Relaxed crystal structures

LiNb2Se4 (P-3m1), relaxed in r2SCAN+rVV10:
{"group": "P-3m1", "cell": {"a": 3.494, "c": 13.046}, "sites": [["Li", "1a", 0, 0, 0], ["Nb", "2c", 0, 0, 0.2604], ["Se", "2d", "1/3", "2/3", 0.1317], ["Se", "2d", "1/3", "2/3", 0.3852]]}

TaNbSe (P4/nmm), relaxed in r2SCAN+rVV10:
{"group": "P4/nmm", "origin": 2, "cell": {"a": 3.377, "c": 9.897}, "sites": [["Ta", "2c", 0.25, 0.25, 0.0775], ["Nb", "2c", 0.25, 0.25, 0.7547], ["Se", "2c", 0.25, 0.25, 0.3629]]}

Ta2NbTe6 (C2/m), no spin, relaxed in r2SCAN+rVV10:
{"group": "C2/m", "cell": {"a": 14.996, "b": 10.973, "c": 9.436, "beta": 110.93}, "sites": [["Nb", "2a", 0, 0, 0], ["Nb", "4g", 0, 0.3043, 0], ["Ta", "4i", 0.3618, 0, 0.7084], ["Ta", "8j", 0.3588, 0.3377, 0.7105], ["Te", "4i", 0.0074, 0, 0.3095], ["Te", "8j", 0.0079, 0.3293, 0.307], ["Te", "4i", 0.2969, 0, 0.378], ["Te", "8j", 0.2933, 0.3338, 0.3788], ["Te", "4i", 0.3644, 0, 0.988], ["Te", "8j", 0.3469, 0.3388, 0.9873]]}
